Relaxed surfaces of B4C36Sc15Zr21 (P4mm)

Miller indices refer to the conventional cell with roughly a = 6.7 Å, c = 22.0 Å. A slab's termination, or an adsorbate's site, needn't be the most stable one. Unless it was free, the lattice is the bulk crystal's, which may come from another functional.

A (001) slab (4 B, 36 C, 15 Sc and 21 Zr atoms), relaxed in r2SCAN with the first 40 atoms held:
76
Lattice="6.6519 0 0 0 6.6519 0 0 0 34.6965" pbc="T T F"
C 3.326 3.326 12.25
C 0 0 12.272
C 3.326 0 12.257
Zr 1.663 1.663 12.257
Zr 4.989 1.663 12.257
C 0 3.326 12.257
Zr 1.663 4.989 12.257
Zr 4.989 4.989 12.257
Zr 0 0 14.602
Zr 3.326 0 14.617
C 1.654 1.654 14.622
C 4.997 1.654 14.622
Zr 0 3.326 14.617
Sc 3.326 3.326 14.608
C 1.654 4.997 14.622
C 4.997 4.997 14.622
C 0 0 17.012
C 3.326 0 16.952
Zr 1.667 1.667 16.961
Zr 4.985 1.667 16.961
C 0 3.326 16.952
C 3.326 3.326 17.024
Zr 1.667 4.985 16.961
Zr 4.985 4.985 16.961
Zr 0 0 19.286
Sc 3.326 0 19.305
Sc 0 3.326 19.305
Zr 3.326 3.326 19.291
C 1.661 1.661 19.364
C 4.991 1.661 19.364
C 1.661 4.991 19.364
C 4.991 4.991 19.364
Sc 1.664 1.664 21.534
Sc 4.988 1.664 21.534
Sc 1.664 4.988 21.534
Sc 4.988 4.988 21.534
C 3.326 3.326 21.733
C 0 0 21.777
C 3.326 0 21.799
C 0 3.326 21.799
C 0 0 7.53
C 3.326 0 7.594
Zr 1.658 1.658 7.629
Zr 4.994 1.658 7.629
C 0 3.326 7.594
C 3.326 3.326 7.559
Zr 1.658 4.994 7.629
Zr 4.994 4.994 7.629
Sc 0 0 9.919
Zr 3.326 0 9.919
C 1.67 1.67 9.881
C 4.981 1.67 9.881
Zr 0 3.326 9.919
Zr 3.326 3.326 9.917
C 1.67 4.981 9.881
C 4.981 4.981 9.881
B 0 0 23.241
B 3.326 0 23.246
B 0 3.326 23.246
B 3.326 3.326 23.189
C 3.326 3.326 24.635
C 0 0 24.698
C 3.326 0 24.691
C 0 3.326 24.691
Sc 1.672 1.672 24.912
Sc 4.98 1.672 24.912
Sc 1.672 4.98 24.912
Sc 4.98 4.98 24.912
C 1.642 1.642 27.041
C 5.01 1.642 27.041
C 1.642 5.01 27.041
C 5.01 5.01 27.041
Zr 0 0 27.096
Sc 3.326 0 27.086
Sc 0 3.326 27.086
Sc 3.326 3.326 27.102

A (001) slab (4 B, 36 C, 15 Sc and 21 Zr atoms), relaxed in r2SCAN with the first 40 atoms held:
76
Lattice="6.6519 0 0 0 6.6519 0 0 0 34.6958" pbc="T T F"
C 3.326 3.326 12.846
C 0 0 12.896
C 3.326 0 12.91
C 0 3.326 12.91
Sc 1.667 1.667 13.169
Sc 4.985 1.667 13.169
Sc 1.667 4.985 13.169
Sc 4.985 4.985 13.169
C 1.652 1.652 15.324
C 5 1.652 15.324
C 1.652 5 15.324
C 5 5 15.324
Zr 0 0 15.41
Sc 3.326 0 15.381
Sc 0 3.326 15.381
Sc 3.326 3.326 15.389
C 0 0 17.672
C 3.326 0 17.733
Zr 1.665 1.665 17.719
Zr 4.987 1.665 17.719
C 0 3.326 17.733
C 3.326 3.326 17.7
Zr 1.665 4.987 17.719
Zr 4.987 4.987 17.719
Sc 0 0 20.074
Zr 3.326 0 20.071
C 1.671 1.671 20.069
C 4.981 1.671 20.069
Zr 0 3.326 20.071
Zr 3.326 3.326 20.08
C 1.671 4.981 20.069
C 4.981 4.981 20.069
C 0 0 22.444
C 3.326 0 22.428
Zr 1.663 1.663 22.429
Zr 4.989 1.663 22.429
C 0 3.326 22.428
C 3.326 3.326 22.421
Zr 1.663 4.989 22.429
Zr 4.989 4.989 22.429
Zr 0 0 7.624
Sc 3.326 0 7.637
Sc 0 3.326 7.637
Zr 3.326 3.326 7.617
C 1.662 1.662 7.659
C 4.99 1.662 7.659
C 1.662 4.99 7.659
C 4.99 4.99 7.659
Sc 1.664 1.664 9.802
Sc 4.988 1.664 9.802
Sc 1.664 4.988 9.802
Sc 4.988 4.988 9.802
C 3.326 3.326 9.935
C 0 0 9.975
C 3.326 0 10.02
C 0 3.326 10.02
B 0 0 11.439
B 3.326 3.326 11.397
B 3.326 0 11.467
B 0 3.326 11.467
Zr 0 0 24.769
Zr 3.326 0 24.769
C 1.655 1.655 24.807
C 4.997 1.655 24.807
Zr 0 3.326 24.769
Sc 3.326 3.326 24.768
C 1.655 4.997 24.807
C 4.997 4.997 24.807
C 0 0 27.133
C 3.326 0 27.092
Zr 1.668 1.668 27.058
Zr 4.984 1.668 27.058
C 0 3.326 27.092
Zr 1.668 4.984 27.058
Zr 4.984 4.984 27.058
C 3.326 3.326 27.16

A (110) slab (8 B, 72 C, 30 Sc and 42 Zr atoms), relaxed in r2SCAN with the first 76 atoms held:
152
Lattice="9.4072 0 0 0 21.9582 0 0 0 22.0704" pbc="T T F"
B 2.352 0.012 6.177
B 7.055 0.012 6.177
C 2.353 1.477 6.237
C 7.054 1.477 6.237
C 2.352 20.504 6.246
C 7.055 20.504 6.246
Sc 0 1.801 6.295
Sc 4.704 1.79 6.288
C 0 3.945 6.307
Sc 2.346 3.934 6.334
C 4.704 3.942 6.321
Sc 7.061 3.934 6.334
Zr 0 6.244 6.337
C 2.354 6.335 6.316
Zr 4.704 6.266 6.333
C 7.054 6.335 6.316
C 0 8.648 6.283
Zr 2.359 8.619 6.349
C 4.704 8.645 6.254
Zr 7.048 8.619 6.349
Zr 0 10.991 6.345
C 2.352 10.986 6.304
Zr 4.704 10.974 6.346
C 7.055 10.986 6.304
C 0 13.326 6.259
Zr 2.344 13.346 6.35
C 4.704 13.329 6.284
Zr 7.064 13.346 6.35
C 2.35 15.639 6.313
C 7.057 15.639 6.313
Zr 0 15.7 6.332
Zr 4.704 15.706 6.327
C 0 18.032 6.327
Sc 2.351 18.028 6.33
C 4.704 18.031 6.329
Sc 7.056 18.028 6.33
Sc 0 20.18 6.292
Sc 4.704 20.183 6.295
C 0 1.397 8.617
C 4.704 1.447 8.617
Sc 2.347 1.72 8.617
Sc 7.06 1.72 8.617
Sc 0 3.939 8.617
C 2.367 3.875 8.617
C 7.04 3.875 8.617
Zr 4.704 3.961 8.617
C 4.704 6.222 8.617
C 0 6.251 8.617
Zr 2.349 6.269 8.617
Zr 7.058 6.269 8.617
Zr 0 8.63 8.617
C 2.341 8.62 8.617
Sc 4.704 8.624 8.617
C 7.066 8.62 8.617
C 0 10.972 8.617
Zr 2.352 10.979 8.617
C 4.704 10.994 8.617
Zr 7.055 10.979 8.617
Sc 0 13.33 8.617
C 2.364 13.344 8.617
Zr 4.704 13.325 8.617
C 7.043 13.344 8.617
C 0 15.746 8.617
Zr 2.346 15.683 8.617
C 4.704 15.734 8.617
Zr 7.061 15.683 8.617
Zr 0 18.013 8.617
Zr 4.704 18.009 8.617
C 2.355 18.086 8.617
C 7.052 18.086 8.617
Sc 2.351 20.257 8.617
Sc 7.056 20.257 8.617
C 0 20.456 8.617
C 4.704 20.499 8.617
B 0 21.911 8.617
B 4.704 21.954 8.617
Sc 2.355 3.938 10.945
Sc 7.052 3.938 10.945
C 0 8.625 10.931
C 4.704 13.337 10.928
Zr 0 15.67 10.944
Sc 2.353 18.02 10.945
Sc 7.055 18.02 10.945
B 2.352 0.02 11.002
B 7.055 0.02 11.002
C 2.351 1.47 10.997
C 7.056 1.47 10.997
Sc 0 1.714 10.983
Sc 4.704 1.72 10.991
C 0 3.879 11.018
C 4.704 3.879 10.958
Zr 0 6.279 10.951
C 2.352 6.288 10.985
Zr 4.704 6.272 10.957
C 7.055 6.288 10.985
Zr 2.349 8.624 10.952
C 4.704 8.625 10.987
Zr 7.058 8.624 10.952
Zr 0 10.973 10.956
C 2.352 10.98 10.986
Zr 4.704 10.981 10.956
C 7.055 10.98 10.986
C 0 13.338 10.992
Zr 2.355 13.331 10.953
Zr 7.052 13.331 10.953
C 2.352 15.671 10.98
Zr 4.704 15.667 10.962
C 7.055 15.671 10.98
C 0 18.082 11.006
C 4.704 18.086 10.997
Sc 0 20.268 10.995
Sc 4.704 20.272 10.999
C 2.352 20.528 11.003
C 7.056 20.528 11.003
Zr 0 3.978 13.228
Sc 4.704 3.964 13.246
Zr 2.353 6.274 13.244
Zr 7.054 6.274 13.244
Zr 4.704 8.627 13.243
Zr 0 13.325 13.242
Zr 2.358 15.677 13.236
Zr 7.049 15.677 13.236
Zr 0 17.994 13.224
Zr 4.704 17.997 13.226
C 0 1.442 13.349
C 4.704 1.388 13.341
Sc 2.36 1.79 13.284
Sc 7.047 1.79 13.284
C 2.331 3.934 13.294
C 7.076 3.934 13.294
C 0 6.242 13.257
C 4.704 6.295 13.254
Sc 0 8.621 13.258
C 2.371 8.641 13.281
C 7.036 8.641 13.281
C 0 11.006 13.276
Zr 2.351 10.976 13.26
C 4.704 10.969 13.273
Zr 7.057 10.976 13.26
C 2.328 13.334 13.283
Sc 4.704 13.331 13.261
C 7.079 13.334 13.283
C 0 15.714 13.264
C 4.704 15.731 13.256
C 2.346 18.029 13.296
C 7.061 18.029 13.296
Sc 2.354 20.185 13.294
Sc 7.054 20.185 13.294
C 4.704 20.415 13.37
C 0 20.461 13.365
B 0 21.934 13.423
B 4.704 21.89 13.423

A (110) slab (8 B, 72 C, 30 Sc and 42 Zr atoms), relaxed in r2SCAN with the first 76 atoms held:
152
Lattice="9.4072 0 0 0 21.9582 0 0 0 22.0704" pbc="T T F"
C 0 1.447 6.235
C 4.704 1.397 6.24
C 4.704 20.424 6.22
C 0 20.466 6.226
B 0 21.939 6.167
B 4.704 21.898 6.166
Sc 2.359 1.778 6.301
Sc 7.048 1.778 6.301
C 2.329 3.921 6.28
C 7.079 3.921 6.28
Zr 0 3.966 6.348
Sc 4.704 3.951 6.325
C 0 6.23 6.309
Zr 2.353 6.268 6.324
C 4.704 6.287 6.312
Zr 7.054 6.268 6.324
Sc 0 8.62 6.305
C 2.373 8.637 6.284
Zr 4.704 8.625 6.323
C 7.034 8.637 6.284
C 0 11.012 6.291
Zr 2.351 10.978 6.309
C 4.704 10.968 6.293
Zr 7.056 10.978 6.309
Zr 0 13.329 6.325
C 2.327 13.342 6.282
Sc 4.704 13.336 6.303
C 7.08 13.342 6.282
C 0 15.728 6.302
Zr 2.358 15.685 6.331
C 4.704 15.747 6.309
Zr 7.049 15.685 6.331
C 2.346 18.046 6.28
Zr 4.704 18.011 6.35
C 7.061 18.046 6.28
Sc 2.354 20.2 6.297
Sc 7.053 20.2 6.297
Zr 0 18.008 6.353
B 2.352 0.013 8.602
B 7.055 0.013 8.602
C 2.352 1.461 8.602
C 7.055 1.461 8.602
Sc 0 1.72 8.607
Sc 4.704 1.72 8.597
C 0 3.875 8.587
Sc 2.352 3.932 8.602
C 4.704 3.875 8.617
Sc 7.055 3.932 8.602
Zr 0 6.269 8.605
C 2.352 6.284 8.602
Zr 4.704 6.269 8.599
C 7.055 6.284 8.602
C 0 8.62 8.613
Zr 2.352 8.622 8.602
C 4.704 8.62 8.591
Zr 7.055 8.622 8.602
Zr 0 10.979 8.601
C 2.352 10.979 8.602
Zr 4.704 10.979 8.602
C 7.055 10.979 8.602
C 0 13.344 8.59
Zr 2.352 13.339 8.602
C 4.704 13.344 8.614
Zr 7.055 13.339 8.602
Zr 0 15.683 8.608
C 2.352 15.675 8.602
Zr 4.704 15.683 8.596
C 7.055 15.675 8.602
Sc 2.352 18.028 8.602
Sc 7.055 18.028 8.602
C 0 18.086 8.599
C 4.704 18.086 8.605
Sc 0 20.257 8.603
Sc 4.704 20.257 8.601
C 2.352 20.521 8.602
C 7.055 20.521 8.602
Sc 0 3.938 10.936
Zr 4.704 3.956 10.934
Zr 2.349 6.264 10.934
Zr 7.058 6.264 10.934
Zr 0 8.63 10.927
Sc 4.704 8.625 10.926
Zr 2.352 10.978 10.932
Zr 7.055 10.978 10.932
Sc 0 13.331 10.928
Zr 4.704 13.326 10.926
Zr 2.345 15.687 10.936
Zr 7.062 15.687 10.936
Zr 0 18.016 10.947
Zr 4.704 18.012 10.943
C 2.354 18.095 10.948
C 7.053 18.095 10.948
C 0 1.411 10.992
C 4.704 1.444 10.997
Sc 2.345 1.71 10.983
Sc 7.062 1.71 10.983
C 2.369 3.864 10.955
C 7.038 3.864 10.955
C 4.704 6.226 10.976
C 0 6.254 10.974
C 2.341 8.622 10.965
C 7.067 8.622 10.965
C 0 10.975 10.967
C 4.704 10.996 10.969
C 2.364 13.349 10.966
C 7.044 13.349 10.966
C 0 15.74 10.97
C 4.704 15.728 10.976
Sc 2.352 20.267 10.984
Sc 7.055 20.267 10.984
C 0 20.465 10.989
C 4.704 20.492 10.99
B 0 21.922 10.993
B 4.704 21.95 10.997
Sc 2.347 3.941 13.236
C 4.704 3.949 13.25
Sc 7.06 3.941 13.236
Zr 0 6.246 13.229
C 2.353 6.339 13.247
Zr 4.704 6.266 13.232
C 7.054 6.339 13.247
Zr 2.359 8.62 13.215
Zr 7.048 8.62 13.215
Zr 0 10.991 13.221
Zr 4.704 10.976 13.219
Zr 2.344 13.347 13.216
Zr 7.063 13.347 13.216
Zr 0 15.699 13.235
Zr 4.704 15.705 13.24
C 0 18.026 13.244
Sc 2.351 18.021 13.241
C 4.704 18.024 13.243
Sc 7.056 18.021 13.241
Sc 0 1.812 13.298
Sc 4.704 1.8 13.306
C 0 3.953 13.265
C 4.704 8.649 13.312
C 0 8.652 13.283
C 2.352 10.985 13.259
C 7.055 10.985 13.259
C 0 13.322 13.307
C 4.704 13.324 13.282
C 2.349 15.635 13.253
C 7.058 15.635 13.253
Sc 0 20.173 13.301
Sc 4.704 20.174 13.299
C 2.352 20.502 13.347
C 7.055 20.502 13.347
B 2.352 0.011 13.418
B 7.055 0.011 13.418
C 2.352 1.476 13.356
C 7.055 1.476 13.356

A (110) slab with F added as an adsorbate (8 B, 72 C, 1 F, 30 Sc and 42 Zr atoms), relaxed in r2SCAN with the first 76 atoms held:
153
Lattice="9.4072 0 0 0 21.9582 0 0 0 22.0704" pbc="T T F"
B 2.352 0.012 6.177
B 7.055 0.012 6.177
C 2.353 1.477 6.237
C 7.054 1.477 6.237
C 2.352 20.504 6.246
C 7.055 20.504 6.246
Sc 0 1.801 6.295
Sc 4.704 1.79 6.288
C 0 3.945 6.307
Sc 2.346 3.934 6.334
C 4.704 3.942 6.321
Sc 7.061 3.934 6.334
Zr 0 6.244 6.337
C 2.354 6.335 6.316
Zr 4.704 6.266 6.333
C 7.054 6.335 6.316
C 0 8.648 6.283
Zr 2.359 8.619 6.349
C 4.704 8.645 6.254
Zr 7.048 8.619 6.349
Zr 0 10.991 6.345
C 2.352 10.986 6.304
Zr 4.704 10.974 6.346
C 7.055 10.986 6.304
C 0 13.326 6.259
Zr 2.344 13.346 6.35
C 4.704 13.329 6.284
Zr 7.064 13.346 6.35
C 2.35 15.639 6.313
C 7.057 15.639 6.313
Zr 0 15.7 6.332
Zr 4.704 15.706 6.327
C 0 18.032 6.327
Sc 2.351 18.028 6.33
C 4.704 18.031 6.329
Sc 7.056 18.028 6.33
Sc 0 20.18 6.292
Sc 4.704 20.183 6.295
C 0 1.397 8.617
C 4.704 1.447 8.617
Sc 2.347 1.72 8.617
Sc 7.06 1.72 8.617
Sc 0 3.939 8.617
C 2.367 3.875 8.617
C 7.04 3.875 8.617
Zr 4.704 3.961 8.617
C 4.704 6.222 8.617
C 0 6.251 8.617
Zr 2.349 6.269 8.617
Zr 7.058 6.269 8.617
Zr 0 8.63 8.617
C 2.341 8.62 8.617
Sc 4.704 8.624 8.617
C 7.066 8.62 8.617
C 0 10.972 8.617
Zr 2.352 10.979 8.617
C 4.704 10.994 8.617
Zr 7.055 10.979 8.617
Sc 0 13.33 8.617
C 2.364 13.344 8.617
Zr 4.704 13.325 8.617
C 7.043 13.344 8.617
C 0 15.746 8.617
Zr 2.346 15.683 8.617
C 4.704 15.734 8.617
Zr 7.061 15.683 8.617
Zr 0 18.013 8.617
Zr 4.704 18.009 8.617
C 2.355 18.086 8.617
C 7.052 18.086 8.617
Sc 2.351 20.257 8.617
Sc 7.056 20.257 8.617
C 0 20.456 8.617
C 4.704 20.499 8.617
B 0 21.911 8.617
B 4.704 21.954 8.617
Sc 7.054 3.937 10.939
C 0.001 8.626 10.932
C 4.703 13.336 10.93
Zr 0.001 15.679 10.947
Sc 7.054 18.021 10.943
B 2.352 0.018 10.998
B 7.055 0.024 10.967
C 2.352 1.466 11.006
C 7.058 1.473 10.959
Sc 0.004 1.709 10.973
Sc 4.701 1.718 10.986
C 0.005 3.88 11.016
Sc 2.357 3.917 10.96
C 4.702 3.885 10.954
Zr 0.003 6.269 10.954
C 2.352 6.287 10.988
Zr 4.702 6.262 10.96
C 7.056 6.291 10.984
Zr 2.349 8.619 10.954
C 4.703 8.626 10.989
Zr 7.058 8.621 10.952
Zr 0 10.973 10.957
C 2.352 10.979 10.987
Zr 4.703 10.981 10.958
C 7.055 10.98 10.986
C 0 13.337 10.994
Zr 2.355 13.335 10.955
Zr 7.052 13.334 10.954
C 2.351 15.67 10.982
Zr 4.701 15.675 10.966
C 7.055 15.669 10.98
Sc 2.352 18.037 10.959
C 0.003 18.081 11.005
C 4.699 18.086 10.996
Sc 0.004 20.271 10.994
Sc 4.697 20.276 10.996
C 2.35 20.528 11.013
C 7.054 20.534 10.974
Sc 7.048 1.779 13.249
Sc 4.7 3.94 13.248
Zr 0.011 3.953 13.23
Zr 7.058 6.26 13.247
Zr 4.704 8.621 13.243
Zr 9.406 13.328 13.241
Zr 2.358 15.686 13.245
Zr 7.047 15.687 13.24
Zr 0.007 18.012 13.226
Zr 4.694 18.016 13.227
C 4.768 1.403 13.279
C 9.343 1.436 13.287
C 2.326 3.925 13.313
C 7.078 3.945 13.279
C -0.001 6.237 13.254
Zr 2.353 6.259 13.252
C 4.702 6.292 13.254
Sc -0.001 8.615 13.257
C 2.371 8.641 13.282
C 7.036 8.644 13.28
C 0 11.006 13.273
Zr 2.35 10.974 13.263
C 4.703 10.968 13.271
Zr 7.056 10.975 13.262
C 2.328 13.333 13.284
Sc 4.704 13.334 13.26
C 7.078 13.331 13.282
C -0.001 15.714 13.262
C 4.703 15.734 13.253
C 2.345 18.028 13.317
C 7.059 18.019 13.286
Sc 7.053 20.191 13.271
C 4.754 20.43 13.321
C 9.35 20.458 13.316
Sc 2.36 1.678 13.367
Sc 2.351 20.281 13.386
B 4.781 21.905 13.366
B 9.325 21.931 13.367
F 2.349 0.002 14.564

A (110) slab with F added as an adsorbate (8 B, 72 C, 1 F, 30 Sc and 42 Zr atoms), relaxed in r2SCAN with the first 76 atoms held:
153
Lattice="9.4072 0 0 0 21.9582 0 0 0 22.0704" pbc="T T F"
C 0 1.447 6.235
C 4.704 1.397 6.24
C 4.704 20.424 6.22
C 0 20.466 6.226
B 0 21.939 6.167
B 4.704 21.898 6.166
Sc 2.359 1.778 6.301
Sc 7.048 1.778 6.301
C 2.329 3.921 6.28
C 7.079 3.921 6.28
Zr 0 3.966 6.348
Sc 4.704 3.951 6.325
C 0 6.23 6.309
Zr 2.353 6.268 6.324
C 4.704 6.287 6.312
Zr 7.054 6.268 6.324
Sc 0 8.62 6.305
C 2.373 8.637 6.284
Zr 4.704 8.625 6.323
C 7.034 8.637 6.284
C 0 11.012 6.291
Zr 2.351 10.978 6.309
C 4.704 10.968 6.293
Zr 7.056 10.978 6.309
Zr 0 13.329 6.325
C 2.327 13.342 6.282
Sc 4.704 13.336 6.303
C 7.08 13.342 6.282
C 0 15.728 6.302
Zr 2.358 15.685 6.331
C 4.704 15.747 6.309
Zr 7.049 15.685 6.331
C 2.346 18.046 6.28
Zr 4.704 18.011 6.35
C 7.061 18.046 6.28
Sc 2.354 20.2 6.297
Sc 7.053 20.2 6.297
Zr 0 18.008 6.353
B 2.352 0.013 8.602
B 7.055 0.013 8.602
C 2.352 1.461 8.602
C 7.055 1.461 8.602
Sc 0 1.72 8.607
Sc 4.704 1.72 8.597
C 0 3.875 8.587
Sc 2.352 3.932 8.602
C 4.704 3.875 8.617
Sc 7.055 3.932 8.602
Zr 0 6.269 8.605
C 2.352 6.284 8.602
Zr 4.704 6.269 8.599
C 7.055 6.284 8.602
C 0 8.62 8.613
Zr 2.352 8.622 8.602
C 4.704 8.62 8.591
Zr 7.055 8.622 8.602
Zr 0 10.979 8.601
C 2.352 10.979 8.602
Zr 4.704 10.979 8.602
C 7.055 10.979 8.602
C 0 13.344 8.59
Zr 2.352 13.339 8.602
C 4.704 13.344 8.614
Zr 7.055 13.339 8.602
Zr 0 15.683 8.608
C 2.352 15.675 8.602
Zr 4.704 15.683 8.596
C 7.055 15.675 8.602
Sc 2.352 18.028 8.602
Sc 7.055 18.028 8.602
C 0 18.086 8.599
C 4.704 18.086 8.605
Sc 0 20.257 8.603
Sc 4.704 20.257 8.601
C 2.352 20.521 8.602
C 7.055 20.521 8.602
Sc 0 3.939 10.93
Zr 2.352 6.257 10.938
Zr 7.055 6.257 10.938
Zr 0 8.627 10.929
Sc 4.704 8.621 10.928
Zr 2.353 10.978 10.934
Zr 7.055 10.978 10.934
Sc 0 13.333 10.93
Zr 4.704 13.33 10.93
Zr 2.348 15.692 10.94
Zr 7.059 15.692 10.94
Zr 0 18.014 10.944
C 2.356 18.092 10.946
C 7.051 18.092 10.946
C 0 1.406 10.958
C 4.704 1.44 11.004
Sc 2.347 1.708 10.979
Sc 7.06 1.708 10.979
C 2.372 3.87 10.952
Zr 4.704 3.939 10.951
C 7.036 3.87 10.952
C 4.704 6.223 10.977
C 0 6.256 10.971
C 2.341 8.623 10.965
C 7.066 8.623 10.965
C 0 10.975 10.966
C 4.704 10.996 10.969
C 2.364 13.348 10.966
C 7.043 13.348 10.966
C 0 15.739 10.967
C 4.704 15.731 10.978
Zr 4.704 18.029 10.964
Sc 2.353 20.268 10.979
Sc 7.054 20.268 10.979
C 0 20.461 10.955
C 4.704 20.492 10.997
B 0 21.918 10.959
B 4.704 21.948 10.992
Sc 2.351 3.921 13.237
Sc 7.056 3.921 13.237
Zr 0 6.237 13.23
C 2.353 6.343 13.245
Zr 4.704 6.252 13.239
C 7.054 6.343 13.245
Zr 2.359 8.616 13.214
Zr 7.048 8.616 13.214
Zr 0 10.99 13.221
Zr 4.704 10.974 13.22
Zr 2.344 13.348 13.215
Zr 7.063 13.348 13.215
C 2.349 15.638 13.25
C 7.058 15.638 13.25
Zr 0 15.705 13.236
Zr 4.704 15.715 13.247
C 0 18.017 13.235
Sc 2.355 18.037 13.241
Sc 7.052 18.037 13.241
C 2.293 1.483 13.295
C 7.114 1.483 13.295
Sc 0 1.805 13.272
C 4.704 3.947 13.27
C 0 3.965 13.254
C 0 8.66 13.28
C 4.704 8.656 13.311
C 2.352 10.991 13.257
C 7.055 10.991 13.257
C 0 13.323 13.304
C 4.704 13.329 13.28
C 4.704 18.033 13.263
Sc 0 20.177 13.277
C 2.291 20.515 13.286
C 7.117 20.515 13.286
B 2.269 0.019 13.358
B 7.138 0.019 13.358
Sc 4.704 1.694 13.389
Sc 4.704 20.279 13.381
F 4.704 0.005 14.563
